Relaxed crystal structures

SrCaCu2O4 (P4/mmm), relaxed in r2SCAN+rVV10:
{"group": "P4/mmm", "cell": {"a": 3.857, "c": 6.574}, "sites": [["Ca", "1a", 0, 0, 0], ["Cu", "2h", 0.5, 0.5, 0.2316], ["O", "4i", 0, 0.5, 0.236], ["Sr", "1b", 0, 0, 0.5]]}

KBe4As3 (P4/mmm), relaxed in r2SCAN+rVV10:
{"group": "P4/mmm", "cell": {"a": 3.752, "c": 9.742}, "sites": [["As", "1a", 0, 0, 0], ["As", "2h", 0.5, 0.5, 0.2776], ["Be", "4i", 0, 0.5, 0.1509], ["K", "1b", 0, 0, 0.5]]}

NaBe4N3 (P4/mmm), relaxed in r2SCAN:
{"group": "P4/mmm", "cell": {"a": 2.998, "c": 7.292}, "sites": [["N", "1a", 0, 0, 0], ["N", "2h", 0.5, 0.5, 0.2521], ["Be", "4i", 0, 0.5, 0.155], ["Na", "1b", 0, 0, 0.5]]}

CaBe4CN2 (P4/mmm), relaxed in r2SCAN+rVV10:
{"group": "P4/mmm", "cell": {"a": 3.013, "c": 7.104}, "sites": [["C", "1a", 0, 0, 0], ["N", "2h", 0.5, 0.5, 0.28], ["Be", "4i", 0, 0.5, 0.1519], ["Ca", "1b", 0, 0, 0.5]]}

ArThSn2O4 (P4/mmm), relaxed in r2SCAN+rVV10:
{"group": "P4/mmm", "cell": {"a": 3.907, "c": 10.881}, "sites": [["Th", "1a", 0, 0, 0], ["Sn", "2h", 0.5, 0.5, 0.2315], ["O", "4i", 0, 0.5, 0.1295], ["Ar", "1b", 0, 0, 0.5]]}

NeSn2O2 (I4/mmm), relaxed in r2SCAN+rVV10:
{"group": "I4/mmm", "cell": {"a": 3.762, "c": 15.033}, "sites": [["Ne", "2a", 0, 0, 0], ["O", "4d", 0, 0.5, 0.25], ["Sn", "4e", 0, 0, 0.328]]}

KMg4N3 (P4/mmm), relaxed in r2SCAN:
{"group": "P4/mmm", "cell": {"a": 3.757, "c": 8.738}, "sites": [["N", "1a", 0, 0, 0], ["N", "2h", 0.5, 0.5, 0.2429], ["Mg", "4i", 0, 0.5, 0.1543], ["K", "1b", 0, 0, 0.5]]}

NaYCu2O4 (P4/mmm), relaxed in r2SCAN+rVV10:
{"group": "P4/mmm", "cell": {"a": 3.808, "c": 6.247}, "sites": [["Y", "1a", 0, 0, 0], ["Cu", "2h", 0.5, 0.5, 0.2618], ["O", "4i", 0, 0.5, 0.2298], ["Na", "1b", 0, 0, 0.5]]}

NaYCu2O4 (Cmmm), relaxed in r2SCAN+rVV10:
{"group": "Cmmm", "cell": {"a": 15.139, "b": 6.252, "c": 3.829}, "sites": [["Y", "4g", 0.1264, 0, 0], ["Na", "4g", 0.376, 0, 0], ["Cu", "4j", 0, 0.2552, 0.5], ["Cu", "4f", 0.25, 0.25, 0.5], ["O", "4i", 0, 0.2275, 0], ["O", "4e", 0.25, 0.25, 0], ["O", "8q", 0.1252, 0.2246, 0.5]]}

NaYCu2O4 (P21/m), relaxed in r2SCAN+rVV10:
{"group": "P2_1/m", "cell": {"a": 6.582, "b": 3.805, "c": 7.904, "beta": 99.9}, "sites": [["Y", "2e", 0.1691, 0.25, 0.6555], ["Na", "2e", 0.6596, 0.25, 0.6554], ["Cu", "2e", 0.0482, 0.25, 0.1273], ["Cu", "2e", 0.5308, 0.25, 0.126], ["O", "2e", 0.0744, 0.25, 0.3717], ["O", "2e", 0.6342, 0.25, 0.3642], ["O", "2e", 0.4549, 0.25, 0.8804], ["O", "2e", 0.9784, 0.25, 0.8803]]}
